Relaxed structures: R-3m RbLaS2(10-14) on I-42d CuInSe2(110)

4 cells of RbLaS2(10-14) on 3 of CuInSe2(110), with [1-210] along [1-10]; the film is strained by −4.1% and −4.8% in the plane and +2.3% along its normal. The learned potential PET-MAD placed the film on the substrate, for up to three pairs of terminations. DFT then relaxed up to 6 Å on each side of the interface, with the rest of the substrate held and the rest of the film rigid, and the same atoms of each slab alone.

The interface (33 Cu, 33 In, 24 La, 24 Rb, 48 S and 66 Se atoms), relaxed in r2SCAN+rVV10:
228
Lattice="4.7131 6.689 0 -16.5965 6.689 0 0 0 53.76" pbc="T T F"
Se -14.044 7.616 6.902
Se -6.941 7.616 6.902
Se 0.162 7.616 6.902
Se -9.491 4.078 7.069
Se -2.388 4.078 7.069
Se -11.881 10.767 7.069
Cu -4.436 3.074 7.79
In -16.115 6.515 7.773
In -9.012 6.515 7.773
In -1.908 6.515 7.773
Cu -13.929 9.763 7.79
Cu -6.826 9.763 7.79
Cu -13.288 6.815 9.011
Cu -6.184 6.815 9.011
Cu 0.919 6.815 9.011
Se -5.91 4.343 9.114
Se 1.193 4.343 9.114
Se -8.3 11.032 9.114
In -1.187 3.265 9.215
In -10.681 9.954 9.215
In -3.577 9.954 9.215
Se -1.371 0.689 9.346
Se -10.864 7.378 9.346
Se -3.761 7.378 9.346
Se -14.312 7.451 11.114
Se -7.209 7.451 11.114
Se -0.105 7.451 11.114
In -4.744 3.377 11.238
In 2.359 3.377 11.238
Cu -9.502 6.684 11.221
Cu -2.399 6.684 11.221
Cu 4.705 6.684 11.221
In -7.134 10.066 11.238
Se -9.405 4.273 11.372
Se -2.302 4.273 11.372
Se -11.795 10.962 11.372
Se -1.115 0.937 13.162
Se -10.609 7.626 13.162
Se -3.506 7.626 13.162
Cu -8.298 3.344 13.286
Cu -1.195 3.345 13.286
In -13.045 6.689 13.286
In -5.942 6.689 13.286
In 1.161 6.689 13.286
Cu -10.688 10.034 13.286
Se -6.005 4.08 13.41
Se 1.099 4.08 13.41
Se -8.395 10.769 13.41
Se -9.556 4.08 15.208
Se -2.453 4.08 15.208
Se -11.946 10.769 15.208
In 0 0 15.332
Cu -4.747 3.345 15.332
Cu 2.357 3.344 15.332
In -9.493 6.689 15.332
In -2.39 6.689 15.332
Cu -7.137 10.034 15.332
Se -14.16 7.626 15.455
Se -7.057 7.626 15.455
Se 0.046 7.626 15.455
Se -5.862 4.282 17.254
Se 1.241 4.282 17.254
Se -8.252 10.971 17.254
In -8.298 3.344 17.377
In -1.195 3.345 17.377
Cu -13.045 6.689 17.377
Cu -5.942 6.689 17.377
Cu 1.161 6.689 17.377
In -10.688 10.034 17.377
Se -1.258 0.735 17.501
Se -10.751 7.424 17.501
Se -3.648 7.424 17.501
Se -14.303 7.424 19.299
Se -7.2 7.424 19.299
Se -0.096 7.424 19.299
Cu 0 0 19.423
In -4.747 3.345 19.423
In 2.357 3.344 19.423
Cu -9.493 6.689 19.423
Cu -2.39 6.689 19.423
In -7.137 10.034 19.423
Se -9.414 4.282 19.547
Se -2.311 4.282 19.547
Se -11.804 10.971 19.547
Se -1.115 0.937 21.345
Se -10.609 7.626 21.345
Se -3.506 7.626 21.345
Cu -8.298 3.344 21.469
Cu -1.195 3.345 21.469
In -13.045 6.689 21.469
In -5.942 6.689 21.469
In 1.161 6.689 21.469
Cu -10.688 10.034 21.469
Se -6.005 4.08 21.592
Se 1.099 4.08 21.592
Se -8.395 10.769 21.592
Se -2.581 4.155 23.314
Se -11.938 10.747 23.34
Se -9.49 4.049 23.448
Cu -14.193 9.999 23.44
In -11.849 13.329 23.439
In -9.462 6.67 23.503
Cu -7.065 9.953 23.471
In -2.507 6.763 23.625
Se -14.169 7.628 23.598
Se -0.071 7.731 23.557
Cu -4.889 3.479 23.728
Se -7.004 7.553 23.723
Se 1.213 4.345 25.219
In -1.152 3.315 25.279
Cu 1.086 6.727 25.324
Se -8.235 11.046 25.303
Se -1.329 0.744 25.493
In -10.603 10.04 25.466
Cu -13.169 6.736 25.608
Se -10.851 7.457 25.589
In -3.565 10.024 25.672
Cu -5.942 6.758 25.815
Se -5.801 4.265 25.86
Se -3.619 7.434 25.91
Cu -11.6 13.225 26.909
In -14.075 9.753 26.995
Cu -9.285 6.628 27.116
Se -11.88 10.979 27.53
Se -2.026 4.077 27.587
Se 0.406 7.072 27.566
Se -14.28 7.339 27.609
In -7.332 10.18 27.569
Se -9.561 4.377 27.748
Se -7.273 7.604 27.706
In -4.355 2.922 27.77
Cu -1.476 6.149 28.564
S -8.565 11.083 29.554
Rb -5.011 6.191 29.757
Rb -2.77 9.364 30.016
S -4.316 3.072 30.317
S -11.148 7.884 30.581
La -1.409 3.53 30.682
La -10.712 5.15 30.726
S -1.891 6.338 30.721
La 0.924 6.863 30.658
La -8.41 8.372 30.651
Rb -14.346 7.567 30.829
Rb -11.906 11.011 30.782
S 1.369 4.064 30.892
S -1.031 0.748 30.985
S -7.961 5.634 31.076
S -5.692 9.037 31.088
S -1.437 3.541 33.558
S -10.919 5.192 33.581
S 0.916 6.883 33.565
S -8.535 8.563 33.551
Rb -4.647 3.302 33.694
La -1.038 0.751 33.893
La 1.341 4.087 33.874
La -8.106 5.744 33.925
Rb -2.251 6.612 33.923
Rb -11.659 8.247 33.897
La -5.742 9.067 33.901
Rb -9.309 11.58 34.081
S -5.366 6.297 34.241
S -14.845 7.975 34.163
S -3.002 9.656 34.227
S -12.482 11.328 34.155
S -1.031 0.751 36.848
S 1.325 4.096 36.848
S -8.151 5.768 36.848
S -5.795 9.113 36.848
Rb -1.825 3.813 37.098
Rb -11.302 5.485 37.098
La -5.388 6.32 37.097
Rb 0.531 7.157 37.098
La -14.864 7.992 37.097
Rb -8.945 8.829 37.098
La -3.031 9.665 37.097
La -12.508 11.337 37.097
S -4.977 3.53 37.348
S -2.62 6.874 37.348
S -12.097 8.547 37.348
S -9.74 11.891 37.348
S -5.38 6.318 40.037
S -14.857 7.99 40.037
S -3.023 9.662 40.037
S -12.5 11.335 40.037
Rb -1.41 1.018 40.287
La -4.973 3.525 40.286
Rb 0.946 4.362 40.287
Rb -8.53 6.035 40.287
La -2.616 6.87 40.286
La -12.093 8.542 40.286
Rb -6.174 9.379 40.287
La -9.736 11.887 40.286
S -2.206 4.08 40.537
S -11.682 5.752 40.537
S 0.151 7.424 40.537
S -9.326 9.096 40.537
S -4.962 3.522 43.219
S -2.606 6.867 43.219
S -12.082 8.539 43.219
S -9.726 11.883 43.219
La -2.217 4.09 43.472
La -11.693 5.762 43.472
Rb -5.737 6.571 43.468
La 0.14 7.434 43.472
Rb -15.213 8.243 43.468
La -9.337 9.106 43.472
Rb -3.38 9.915 43.468
Rb -12.857 11.588 43.468
S -1.775 1.277 43.646
S 0.582 4.622 43.646
S -8.895 6.294 43.646
S -6.538 9.638 43.646
S -2.12 4.026 46.377
S -11.597 5.698 46.377
S 0.236 7.37 46.377
S -9.24 9.043 46.377
La -1.671 1.206 46.459
La 0.686 4.551 46.459
La -8.79 6.223 46.459
La -6.434 9.567 46.459
S 0.994 1.832 46.816
S -8.483 3.504 46.816
S 3.35 5.177 46.816
S -6.127 6.849 46.816
Rb -5.285 3.755 46.875
Rb -2.929 7.099 46.875
Rb -12.405 8.772 46.875
Rb -10.049 12.116 46.875

The strained slab of R-3m RbLaS2(10-14) alone (24 La, 24 Rb and 48 S atoms), relaxed in r2SCAN+rVV10:
96
Lattice="4.7131 6.689 0 -16.5965 6.689 0 0 0 30.24" pbc="T T F"
Rb -5.071 6.096 6.946
Rb -14.548 7.771 6.932
Rb -2.719 9.441 6.912
Rb -12.195 11.111 6.923
S -4.242 3.008 6.98
S -1.885 6.352 6.98
S -11.361 8.024 6.978
S -9.005 11.369 6.977
S -1.114 0.804 7.434
La -1.563 3.622 7.355
S 1.241 4.149 7.435
La -11.04 5.294 7.353
S -8.235 5.821 7.434
La 0.794 6.968 7.354
La -8.683 8.639 7.354
S -5.878 9.166 7.435
S -1.467 3.553 10.166
S -10.943 5.225 10.165
S 0.891 6.897 10.166
S -8.587 8.569 10.166
La -1.021 0.736 10.347
La 1.335 4.082 10.348
La -8.142 5.753 10.348
La -5.786 9.098 10.348
Rb -4.625 3.274 10.364
Rb -2.267 6.62 10.363
Rb -11.745 8.291 10.362
Rb -9.388 11.637 10.358
S -5.394 6.32 10.602
S -14.87 7.993 10.603
S -3.038 9.664 10.603
S -12.514 11.336 10.603
S -1.044 0.752 13.287
S 1.313 4.097 13.287
S -8.164 5.769 13.287
S -5.807 9.113 13.287
Rb -1.837 3.814 13.537
Rb -11.314 5.486 13.537
La -5.4 6.321 13.536
Rb 0.519 7.158 13.537
La -14.876 7.993 13.536
Rb -8.958 8.83 13.537
La -3.043 9.665 13.536
La -12.52 11.338 13.536
S -4.989 3.531 13.788
S -2.633 6.875 13.788
S -12.109 8.547 13.788
S -9.753 11.892 13.788
S -5.392 6.319 16.476
S -14.869 7.991 16.476
S -3.036 9.663 16.476
S -12.512 11.335 16.476
Rb -1.423 1.019 16.726
La -4.985 3.526 16.725
Rb 0.934 4.363 16.726
Rb -8.543 6.036 16.726
La -2.628 6.871 16.725
La -12.105 8.543 16.725
Rb -6.186 9.38 16.726
La -9.748 11.887 16.725
S -2.218 4.08 16.976
S -11.694 5.753 16.976
S 0.139 7.425 16.976
S -9.338 9.097 16.976
S -4.975 3.523 19.658
S -2.618 6.868 19.658
S -12.095 8.54 19.658
S -9.738 11.884 19.658
La -2.229 4.09 19.911
La -11.706 5.763 19.911
Rb -5.749 6.572 19.907
La 0.128 7.435 19.911
Rb -15.225 8.244 19.907
La -9.349 9.107 19.911
Rb -3.392 9.916 19.907
Rb -12.869 11.589 19.907
S -1.787 1.278 20.085
S 0.569 4.622 20.085
S -8.907 6.295 20.085
S -6.551 9.639 20.085
S -2.133 4.027 22.816
S -11.609 5.699 22.816
S 0.224 7.371 22.816
S -9.253 9.043 22.816
La -1.683 1.207 22.899
La 0.674 4.551 22.899
La -8.803 6.224 22.899
La -6.446 9.568 22.899
S 0.981 1.833 23.256
S -8.495 3.505 23.256
Rb -5.298 3.756 23.314
S 3.338 5.178 23.256
S -6.139 6.85 23.256
Rb -2.941 7.1 23.314
Rb -12.418 8.773 23.314
Rb -10.061 12.117 23.314
